Relaxed point defects in Hf2SiGeO8 (I-4m2)

Each is one defect in a periodic cell, named by the atoms that it adds and removes. Nearby atoms may have rearranged, and its site needn't be the most stable one. Unless it was free, the lattice is the bulk crystal's, which may come from another functional.

One interstitial Ag atom (AgGe8Hf16O64Si8, charge +1), loosely relaxed in r2SCAN:
97
Lattice="6.6319 -6.6319 6.1115 6.6319 6.6319 6.1115 -6.6319 -6.6319 6.1115" pbc="T T T"
O 0.008 -1.186 1.937
O 1.328 -3.26 3.301
O -1.177 -3.033 3.382
O 1.22 -0.024 4.143
Ag -1.559 -4.883 4.558
Ge 0.193 -3.121 4.584
Hf 3.316 0 4.583
O 3.328 -4.527 5.02
O 3.29 -2.095 5.022
O 3.332 2.101 5.02
O -3.634 -4.558 5.102
O 0.27 -4.493 5.783
O 0.056 -1.985 5.865
Hf 6.622 -6.636 6.131
Si 3.326 -3.312 6.111
Si 3.33 3.316 6.107
Hf 0.071 -6.676 6.171
O -4.585 -6.753 6.447
O -2.049 -6.62 6.387
O 2.082 -6.644 6.433
O 4.587 -6.62 6.425
O 4.578 -0.025 6.443
O 2.055 0.056 6.429
O -2.09 -3.368 7.128
O 2.127 -3.308 7.227
O 4.548 -3.307 7.192
O 4.526 3.31 7.23
Ge -3.295 -6.636 7.631
Ge 3.342 -6.603 7.638
Hf 6.633 -3.315 7.637
Ge 3.309 0.02 7.645
Hf 6.649 3.339 7.62
Hf 0.02 -3.297 7.655
O -0.006 -5.42 8.048
O 6.718 -1.226 8.008
O 0.004 -7.838 8.077
O 6.64 -5.399 8.084
O -0.033 -1.216 8.101
O 6.577 1.225 8.149
O -3.26 -7.892 8.846
O 3.299 -7.864 8.842
O -3.342 -5.369 8.835
O 3.193 -1.268 8.83
O 3.326 -5.359 8.853
O 3.317 1.268 8.886
Hf 3.269 -9.874 9.106
Hf 3.31 -3.323 9.145
Si 6.656 -0.074 9.145
Si -0.001 -6.617 9.169
Si 6.635 -6.62 9.165
Hf 9.934 -3.314 9.18
O 1.255 -9.914 9.445
O -1.237 -9.964 9.481
O -1.268 -3.335 9.464
O 1.251 -3.344 9.492
O 5.363 -3.275 9.475
O 7.885 -3.308 9.508
O 1.218 -6.613 10.25
O 5.393 -0.331 10.173
O -1.217 -6.615 10.256
O 5.419 -6.619 10.256
O 1.158 -0.03 10.273
O 7.833 -0.017 10.275
Ge 0.025 -9.966 10.692
Hf 3.322 -6.63 10.698
Ge -0.021 -3.336 10.695
Ge 6.612 -3.288 10.696
Hf 3.157 -0.156 10.695
Hf 9.949 0.008 10.69
O 3.297 -8.748 11.113
O 3.346 -4.564 11.129
O 3.285 -2.156 11.117
O 9.967 -2.096 11.138
O 0.04 -11.217 11.912
O 0.005 -8.694 11.88
O -0.02 -4.583 11.925
O 6.614 -4.551 11.906
O -0.03 -2.064 11.898
O 6.663 -2.059 11.943
Si 3.245 -9.927 12.242
Hf 0 -6.645 12.208
Hf 6.631 -6.576 12.242
Si 3.316 -3.362 12.219
O 2.055 -6.621 12.53
O 4.576 -6.647 12.543
O 2.098 -3.348 13.288
O 4.536 -3.315 13.305
O 8.74 -3.309 13.309
O 2.091 -9.869 13.376
Ge 3.308 -6.64 13.75
Hf 6.632 -3.314 13.75
O 6.633 -5.41 14.195
O 3.325 -7.893 14.969
O 3.301 -5.372 14.956
Si 6.585 -6.63 15.281
Hf 3.371 -3.316 15.258
O 5.382 -6.6 16.37

One interstitial Ag atom (AgGe8Hf16O64Si8, charge +3), loosely relaxed in r2SCAN:
97
Lattice="6.6319 -6.6319 6.1115 6.6319 6.6319 6.1115 -6.6319 -6.6319 6.1115" pbc="T T T"
O 0.261 -1.214 2.071
Hf 3.32 -3.33 3.074
Si 0.165 0.151 3.121
O 1.244 -3.448 3.37
O -1.286 -3.237 3.362
O 1.266 0.101 4.254
Ge 0.008 -3.314 4.6
Hf 3.356 -0.009 4.609
O -3.355 -4.541 5.019
O 3.286 -2.14 5.024
O 3.326 2.084 5.014
O 3.371 -4.6 5.068
O -0.078 -4.588 5.781
O 0.037 -2.041 5.792
Si 3.316 -3.347 6.124
Si 3.3 3.282 6.11
Hf 0.037 -0.006 6.226
O 1.973 -6.587 6.297
O -4.585 -6.664 6.422
O -2.093 -6.645 6.43
O 4.59 -0.015 6.424
O 2.074 -0.019 6.475
O 4.563 -6.654 6.667
O 2.09 -3.4 7.208
O -2.104 -3.306 7.185
O 4.522 -3.32 7.227
O 4.548 3.243 7.194
Ge 3.035 -6.379 7.597
Hf 6.631 -3.299 7.64
Ge 3.349 -0.039 7.648
Hf 6.761 3.106 7.594
Ge -3.335 -6.653 7.656
Hf -0.013 -3.334 7.652
O 6.74 -5.407 8.047
O -0.011 -7.86 8.059
O 0.047 -5.431 8.073
O -0.031 -1.223 8.1
O 6.595 -1.249 8.06
O 6.583 1.156 8.061
Ag 4.958 -8.015 8.319
O 3.049 -7.88 8.707
O -3.375 -7.908 8.871
O -3.321 -5.389 8.853
O 3.24 -5.349 8.942
O 3.315 -1.27 8.876
O 3.342 1.207 8.88
Si -0.008 -6.653 9.153
Hf -3.319 -3.34 9.154
Hf 3.314 -3.278 9.199
Si 6.606 -0.059 9.158
Hf 3.169 3.156 9.216
O 1.201 -9.976 9.49
O -1.29 -9.943 9.474
O 5.373 -3.366 9.491
O -1.268 -3.336 9.49
O 1.253 -3.27 9.504
O 7.896 -3.328 9.486
O 5.418 -6.653 10.121
O 1.22 -6.69 10.245
O 7.84 -0.036 10.198
O -1.209 -6.646 10.254
O 1.197 0 10.271
O 5.401 -0.035 10.261
Hf 9.899 -0.039 10.631
Ge -0.063 -9.951 10.701
Ge -0.015 -3.289 10.708
Ge 6.638 -3.342 10.701
Hf 3.312 -0.037 10.714
Hf 3.245 -6.598 10.764
O 3.311 -8.742 11.066
O 3.317 -2.115 11.144
O 3.331 -4.549 11.166
O 9.94 -2.094 11.176
O -0.049 -11.212 11.903
O -0.007 -8.699 11.903
O 0.069 -4.609 11.873
O 6.595 -4.609 11.917
O 6.64 -2.076 11.906
O -0.042 -2.068 11.984
Hf 0.058 0.043 12.148
Si 3.309 -9.933 12.211
Hf -0.01 -6.676 12.197
Si 3.343 -3.325 12.233
Hf 6.545 -0.02 12.182
O 4.577 -6.665 12.498
O 2.05 -6.64 12.554
O 2.093 -9.927 13.297
O 8.731 -3.401 13.334
O 2.124 -3.35 13.321
O 4.536 -3.305 13.329
Ge 3.34 -6.651 13.744
Hf 6.603 -3.32 13.741
O 6.591 -5.431 14.218
O 3.337 -7.909 14.958
O 3.335 -5.391 14.957
Si 6.596 -6.646 15.307
O 5.403 -6.658 16.439

One interstitial Ag atom (AgGe8Hf16O64Si8, charge -1), loosely relaxed in r2SCAN:
97
Lattice="6.6319 -6.6319 6.1115 6.6319 6.6319 6.1115 -6.6319 -6.6319 6.1115" pbc="T T T"
O 0.22 -0.952 1.935
Hf 3.279 -3.307 3.076
Ag -1.385 -1.925 3.121
O 1.299 -3.378 3.41
O 1.285 0.13 4.193
Ge -0.202 -3.405 4.457
Hf 3.359 0.027 4.601
O -3.307 -4.544 5.019
O 3.363 -4.522 5.014
O 3.339 2.131 5.003
O 3.351 -2.075 5.058
O -0.066 -4.563 5.807
O 0.129 -2.079 5.808
Si 3.326 -3.315 6.115
Hf 0.048 -0.048 6.138
Si 3.35 3.305 6.138
O -4.555 -6.591 6.401
O 2.037 -6.577 6.385
O 2.103 -0.008 6.439
O 4.627 0.099 6.438
O -2.063 -6.661 6.469
O 4.586 -6.616 6.476
O 2.125 -3.372 7.215
O -2.125 -3.27 7.183
O 4.538 -3.305 7.213
O 4.556 3.201 7.252
Ge 3.261 -6.604 7.613
Hf 0.01 -3.301 7.57
Ge 3.364 -0.06 7.637
Hf 6.766 3.01 7.638
Ge -3.339 -6.627 7.656
Hf 6.612 -3.155 7.674
O 7.288 1.057 7.779
O 0.027 -7.848 8.086
O 0 -5.396 8.073
O 6.706 -5.182 8.118
O 0.003 -1.207 8.083
O 6.453 -1.083 8.098
O 3.172 -7.912 8.795
O -3.331 -5.343 8.843
O 3.326 -1.313 8.843
O -3.333 -7.876 8.878
O 3.311 -5.386 8.863
O 3.195 1.153 8.889
Si 0 -6.616 9.145
Si 6.772 -6.382 9.172
Hf 3.305 -3.335 9.168
Hf 9.944 -3.291 9.165
Si 6.553 0.269 9.16
O 5.791 1.84 9.25
Hf 3.191 3.142 9.183
O 1.214 -9.965 9.49
O -1.283 -9.912 9.467
O -1.276 -3.259 9.464
O 1.256 -3.292 9.481
O 5.349 -3.291 9.533
O 7.895 -3.176 9.505
O -1.218 -6.627 10.227
O 1.219 -6.612 10.24
O 5.477 -6.459 10.22
O 1.196 -0.048 10.282
O 7.811 0.113 10.252
O 5.413 -0.243 10.355
Ge -0.058 -9.951 10.702
Hf 3.294 -6.63 10.693
Ge 6.636 -3.288 10.718
Ge -0.019 -3.25 10.681
Hf 3.353 -0.064 10.719
Hf 9.907 0.022 10.678
O 3.227 -8.76 11.081
O 3.285 -2.13 11.129
O 3.293 -4.564 11.161
O 9.975 -2.071 11.201
O -0.002 -4.589 11.817
O -0.021 -11.2 11.902
O -0.019 -8.675 11.9
O 6.66 -4.578 11.911
O -0.019 -2.067 11.969
O 6.709 -2.068 11.961
Si 3.288 -9.935 12.213
Hf 0.08 -6.64 12.192
Si 3.342 -3.329 12.221
Hf 0.016 0.011 12.21
Hf 6.604 0.012 12.172
O 2.152 -6.828 12.436
O 4.607 -6.667 12.518
O 2.079 -9.909 13.309
O 8.756 -3.381 13.339
O 2.149 -3.291 13.322
O 4.57 -3.308 13.277
Ge 3.322 -6.635 13.727
Hf 6.627 -3.313 13.742
O 6.637 -5.414 14.207
O 3.378 -5.36 14.925
O 3.286 -7.867 14.978
Si 6.623 -6.634 15.292
O 5.399 -6.636 16.377

One interstitial Ag atom (AgGe8Hf16O64Si8, charge -3), loosely relaxed in r2SCAN:
97
Lattice="6.6319 -6.6319 6.1115 6.6319 6.6319 6.1115 -6.6319 -6.6319 6.1115" pbc="T T T"
Ag -1.111 -1.888 2.739
Hf 3.334 -3.347 3.121
O 1.348 -3.438 3.475
O 1.232 -0.125 4.212
Ge -0.182 -3.249 4.471
Hf 3.291 0.009 4.587
O -3.306 -4.583 5.008
O 3.404 -4.54 5.049
O 3.176 2.113 4.983
O 3.376 -2.089 5.061
O -0.127 -4.555 5.716
O 0.047 -2.062 5.859
Si 3.338 -3.324 6.126
Si 3.314 3.287 6.117
O 4.516 -6.727 6.31
O -4.591 -6.644 6.369
O 2.02 -6.597 6.405
O 2.057 -0.021 6.446
O 4.586 0.111 6.366
O -2.092 -6.685 6.454
O 6.773 4.563 6.86
O 2.103 -3.382 7.173
O -2.153 -3.31 7.17
O 4.536 -3.308 7.243
O 4.476 3.14 7.255
Ge -3.386 -6.646 7.634
Ge 3.309 -6.626 7.572
Hf -0.032 -3.375 7.6
Ge 3.356 -0.036 7.615
Hf 6.934 2.778 7.606
Hf 6.594 -3.028 7.735
O 7.762 0.812 7.839
O 6.394 -6.613 7.952
O -0.047 -5.466 7.967
O 6.327 -1.019 7.972
O -0.002 -7.901 8.089
O -0.042 -1.249 8.097
O 3.272 -7.917 8.787
O -3.44 -5.364 8.83
O 3.43 -5.402 8.815
O 3.275 -1.3 8.82
O -3.331 -7.907 8.852
O 3.193 1.169 8.877
O 5.823 1.627 8.874
Si -0.026 -6.635 9.09
O 6.998 -4.598 9.132
Si -0.013 -0.018 9.146
Si 6.602 0.186 9.132
Hf 3.254 -3.341 9.164
Hf 3.241 3.173 9.154
Si 6.697 -6.131 9.408
O -1.325 -3.446 9.405
O 1.222 -3.446 9.414
O -1.23 -10.014 9.508
O 1.256 -10.038 9.548
O 7.927 -2.556 9.502
O 5.262 -3.029 9.601
O 1.219 -6.604 10.14
O -1.231 -6.623 10.192
O 1.213 -0.03 10.221
O 5.422 -0.245 10.334
O 7.804 0.102 10.282
O 5.437 -6.48 10.406
Ge 6.717 -3.298 10.601
Hf 9.914 0 10.643
Hf 3.335 -6.672 10.684
Ge -0.056 -2.949 10.66
Hf 3.355 -0.083 10.696
Ge -0.024 -10.129 10.781
O 3.395 -8.83 11.005
O 3.314 -4.579 11.112
O 3.181 -2.143 11.151
O 10.03 -2.113 11.151
O 0.058 -4.566 11.814
O -0.067 -8.728 11.853
O 6.73 -4.573 11.871
O 6.724 -2.095 11.937
Hf 0.064 -6.647 12.039
O -0.019 -11.309 12.091
Hf -0.02 -0.279 12.059
Hf 6.595 -0.023 12.13
Si 3.291 -9.962 12.185
Si 3.409 -3.368 12.199
O 2.099 -7.071 12.266
Hf 6.559 -6.666 12.321
O 4.447 -6.56 12.611
O 4.661 -3.284 13.217
O 2.055 -9.891 13.263
O 8.733 -3.315 13.342
O 2.313 -3.496 13.381
Ge 2.991 -6.527 13.729
Hf 6.652 -3.317 13.712
O 6.649 -5.441 14.169
O 3.32 -7.816 14.919
O 3.47 -5.357 14.991
Hf 3.294 -9.873 15.24
O 5.414 -6.604 16.34

One interstitial Ag atom (AgGe8Hf16O64Si8, charge -2, atomic moments summing to 0.8 μB), loosely relaxed in r2SCAN:
97
Lattice="6.6319 -6.6319 6.1115 6.6319 6.6319 6.1115 -6.6319 -6.6319 6.1115" pbc="T T T"
O 0.053 -0.324 1.876
Ag -1.154 -1.923 2.746
Hf 3.322 -3.32 3.116
O 1.324 -3.425 3.44
O 1.237 -0.043 4.274
Ge -0.182 -3.272 4.463
Hf 3.303 0.028 4.606
O -3.302 -4.569 5.012
O 3.222 2.13 5.001
O 3.391 -4.526 5.051
O 3.358 -2.08 5.061
O -0.115 -4.562 5.718
O 0.051 -2.075 5.837
Si 3.329 -3.311 6.132
Si 3.327 3.308 6.128
O 6.699 4.479 6.31
O -4.568 -6.605 6.352
O 2.033 -6.595 6.399
O 4.569 -6.635 6.395
O 4.599 0.104 6.389
O -2.082 -6.675 6.471
O 2.061 -0.013 6.467
O 2.101 -3.374 7.192
O -2.145 -3.303 7.181
O 4.531 -3.292 7.246
O 4.508 3.167 7.258
Ge -3.386 -6.623 7.643
Ge 3.294 -6.601 7.595
Hf -0.023 -3.375 7.59
Ge 3.359 -0.029 7.628
Hf 6.894 2.805 7.581
Hf 6.591 -3.033 7.728
O 7.753 0.879 7.816
O -0.025 -5.464 7.979
O 6.386 -1.016 7.992
O 0.005 -7.905 8.092
O -0.045 -1.263 8.084
O 3.266 -7.912 8.787
O 3.417 -5.385 8.844
O -3.473 -5.342 8.839
O 3.277 -1.289 8.833
O -3.346 -7.879 8.867
O 3.198 1.176 8.892
O 5.826 1.643 8.861
O 6.784 -4.68 8.963
Si -0.021 -6.641 9.099
Si -0.016 -0.043 9.142
Si 6.617 0.208 9.132
Hf 3.272 -3.323 9.176
Hf 3.221 3.174 9.171
Si 6.715 -6.197 9.379
O -1.32 -3.462 9.424
O 1.237 -3.436 9.45
O -1.243 -10.01 9.509
O 1.242 -10.037 9.549
O 7.937 -2.716 9.531
O 5.256 -2.972 9.614
O -1.231 -6.622 10.194
O 1.221 -6.619 10.156
O 1.2 -0.062 10.234
O 5.437 -0.216 10.34
O 7.821 0.09 10.271
O 5.431 -6.547 10.354
Ge 6.668 -3.313 10.62
Hf 3.329 -6.665 10.698
Ge -0.052 -3.088 10.691
Hf 3.376 -0.073 10.701
Hf 9.92 0.017 10.66
Ge -0.038 -10.094 10.77
O 3.4 -8.822 11.006
O 3.3 -4.571 11.151
O 3.199 -2.126 11.154
O 10.05 -2.077 11.183
O 0.048 -4.614 11.794
O -0.084 -8.719 11.857
O 6.688 -4.591 11.861
O 6.711 -2.105 11.944
O -0.016 -11.266 12.095
Hf 0.071 -6.673 12.061
Hf 0.007 -0.131 12.062
Hf 6.598 -0.031 12.141
Si 3.297 -9.949 12.193
Si 3.388 -3.34 12.216
O 2.102 -7.084 12.293
Hf 6.57 -6.679 12.309
O 4.457 -6.565 12.604
O 2.057 -9.877 13.265
O 4.628 -3.288 13.255
O 8.74 -3.33 13.348
O 2.254 -3.386 13.376
Ge 3.009 -6.518 13.733
Hf 6.641 -3.322 13.717
O 6.64 -5.451 14.181
O 3.288 -7.807 14.937
O 3.469 -5.34 14.991
Hf 3.296 -9.866 15.245
O 5.422 -6.648 16.365

One interstitial Ag atom (AgGe8Hf16O64Si8, atomic moments summing to 0.8 μB), loosely relaxed in r2SCAN:
97
Lattice="6.6319 -6.6319 6.1115 6.6319 6.6319 6.1115 -6.6319 -6.6319 6.1115" pbc="T T T"
O -0.025 -1.24 1.994
O 1.313 -3.442 3.313
O 1.211 0.003 4.144
Ag -1.582 -1.829 4.527
Ge 0.076 -3.387 4.564
Hf 3.319 -0.017 4.556
O 3.331 -4.554 5.019
O -3.329 -4.469 4.952
O 3.326 -2.118 5.016
O 3.336 2.085 4.971
O 0.141 -4.618 5.82
O 0.412 -2.073 5.933
Si 3.315 3.312 6.031
Si 3.351 -3.339 6.104
Hf 0.082 0.008 6.191
O 2.071 -6.705 6.413
O -4.555 -6.632 6.403
O -2.04 -6.592 6.403
O 4.587 -6.644 6.439
O 4.606 -0.032 6.404
O 2.106 0.052 6.412
O -2.078 -3.298 7.142
O 4.523 3.337 7.119
O 4.588 -3.327 7.17
O 2.187 -3.371 7.252
Ge 3.317 -6.677 7.64
Ge -3.3 -6.64 7.618
Hf 0.066 -3.321 7.628
Hf 6.66 -3.34 7.622
Ge 3.357 -0.068 7.613
Hf 6.655 3.248 7.608
O 6.71 -5.432 8.006
O 6.699 1.128 7.985
O 0.009 -7.852 8.058
O -0.01 -5.417 8.075
O 6.653 -1.267 8.073
O -0.014 -1.201 8.1
O -3.326 -7.909 8.825
O -3.29 -5.394 8.839
O 3.223 -5.385 8.821
O 3.345 -1.295 8.842
O 3.256 1.193 8.81
O 3.309 -7.928 8.88
Hf 3.324 3.199 8.984
Si -0.033 -6.634 9.144
Si 6.657 -6.599 9.139
Hf -3.306 -3.331 9.124
Hf 3.337 -3.33 9.136
Si 6.656 -0.029 9.138
Si 0.005 0.007 9.188
O 5.405 2.872 9.271
O 1.287 -9.963 9.419
O -1.23 -9.934 9.474
O 5.385 -3.373 9.464
O -1.255 -3.304 9.45
O 1.276 -3.299 9.482
O 7.906 -3.342 9.484
O -1.24 -6.673 10.23
O 5.383 -6.358 10.156
O 5.43 -0.001 10.22
O 7.867 -0.008 10.232
O 1.17 -6.601 10.252
O 1.231 -0.007 10.258
Ge 0.054 -9.948 10.666
Hf 3.175 -6.481 10.695
Ge -0.006 -3.303 10.673
Ge 6.639 -3.349 10.685
Hf 3.333 0.014 10.678
Hf 9.957 -0.006 10.677
O 3.308 -4.465 11.098
O 3.358 -2.055 11.131
O 9.945 -2.102 11.069
O 3.008 -8.593 11.332
O 0.026 -11.218 11.864
O 0.073 -8.697 11.891
O -0.028 -4.583 11.867
O 6.67 -4.583 11.926
O 0.014 -2.057 11.899
O 6.62 -2.07 11.881
Si 3.278 -9.944 12.219
Hf 0.013 -6.646 12.214
Si 3.33 -3.267 12.21
Hf 0.013 -0.006 12.213
Hf 6.651 -0.011 12.206
O 4.602 -6.606 12.495
O 2.058 -6.448 12.545
O 2.115 -3.303 13.281
O 4.548 -3.317 13.296
O 8.743 -3.334 13.252
O 2.113 -10.065 13.353
Ge 3.345 -6.62 13.722
Hf 6.633 -3.312 13.729
O 6.649 -5.416 14.197
O 3.303 -7.901 14.905
O 3.393 -5.382 14.956
Hf 3.339 -3.331 15.264
O 5.422 -6.634 16.382

One interstitial Ag atom (AgGe8Hf16O64Si8, charge +2, atomic moments summing to 0.9 μB), loosely relaxed in r2SCAN:
97
Lattice="6.6319 -6.6319 6.1115 6.6319 6.6319 6.1115 -6.6319 -6.6319 6.1115" pbc="T T T"
O 0.344 -1.203 2.054
Hf 3.318 -3.332 3.078
Si 0.155 0.112 3.107
O 1.254 -3.446 3.379
O -1.278 -3.325 3.364
O 1.267 0.113 4.247
Ge -0.001 -3.335 4.595
Hf 3.346 -0.007 4.607
O 3.351 -4.563 5.039
O -3.352 -4.541 5.022
O 3.29 -2.12 5.03
O 3.315 2.085 5.007
O -0.066 -4.59 5.799
O 0.031 -2.053 5.781
Si 3.311 -3.334 6.121
Si 3.3 3.276 6.112
Hf 0.023 -0.008 6.181
O 1.969 -6.564 6.316
O -4.581 -6.636 6.407
O -2.091 -6.649 6.433
O 4.587 -0.004 6.431
O 2.065 -0.018 6.472
O 4.526 -6.607 6.557
O 2.089 -3.377 7.21
O -2.105 -3.309 7.191
O 4.521 -3.317 7.22
O 4.545 3.204 7.19
Ge 3.069 -6.435 7.608
Hf 6.625 -3.307 7.643
Ge 3.339 -0.03 7.649
Hf 6.76 3.125 7.612
Ge -3.344 -6.655 7.651
Hf -0.011 -3.332 7.651
O -0.011 -7.858 8.072
O 0.029 -5.426 8.085
O 6.698 -5.408 8.056
O 6.598 -1.252 8.067
O -0.025 -1.227 8.087
O 6.613 1.151 8.057
Ag 4.958 -8.057 8.274
O 2.978 -7.861 8.761
O -3.323 -5.386 8.846
O -3.365 -7.908 8.868
O 3.259 -5.347 8.922
O 3.32 -1.269 8.873
O 3.316 1.214 8.882
Si -0.011 -6.647 9.165
Hf -3.321 -3.336 9.16
Hf 3.312 -3.286 9.194
Si 6.616 -0.056 9.162
Hf 3.187 3.183 9.216
O 1.205 -9.995 9.494
O -1.287 -9.941 9.477
O 5.369 -3.351 9.493
O -1.269 -3.334 9.494
O 1.252 -3.273 9.506
O 7.893 -3.327 9.486
O 5.438 -6.66 10.163
O 7.845 -0.036 10.21
O 1.199 -6.654 10.274
O -1.221 -6.647 10.257
O 1.198 -0.01 10.266
O 5.405 -0.024 10.26
Ge -0.057 -9.953 10.702
Hf 3.256 -6.611 10.741
Ge -0.016 -3.294 10.711
Ge 6.635 -3.338 10.702
Hf 3.309 -0.029 10.711
Hf 9.919 -0.024 10.661
O 3.317 -8.747 11.075
O 3.312 -2.115 11.146
O 3.333 -4.55 11.159
O 9.942 -2.098 11.182
O -0.042 -11.212 11.907
O -0.007 -8.699 11.905
O 0.065 -4.602 11.884
O 6.598 -4.598 11.92
O 6.641 -2.072 11.908
O -0.045 -2.069 11.983
Si 3.31 -9.938 12.216
Hf -0.005 -6.668 12.203
Si 3.345 -3.331 12.231
Hf 0.041 0.035 12.165
Hf 6.555 -0.019 12.195
O 4.574 -6.668 12.504
O 2.056 -6.652 12.553
O 2.091 -9.929 13.3
O 2.129 -3.362 13.321
O 8.729 -3.388 13.333
O 4.542 -3.306 13.325
Hf 6.609 -3.323 13.746
Ge 3.339 -6.656 13.75
O 6.595 -5.432 14.206
O 3.336 -7.91 14.97
O 3.342 -5.392 14.959
Si 6.604 -6.649 15.293
O 5.41 -6.658 16.42
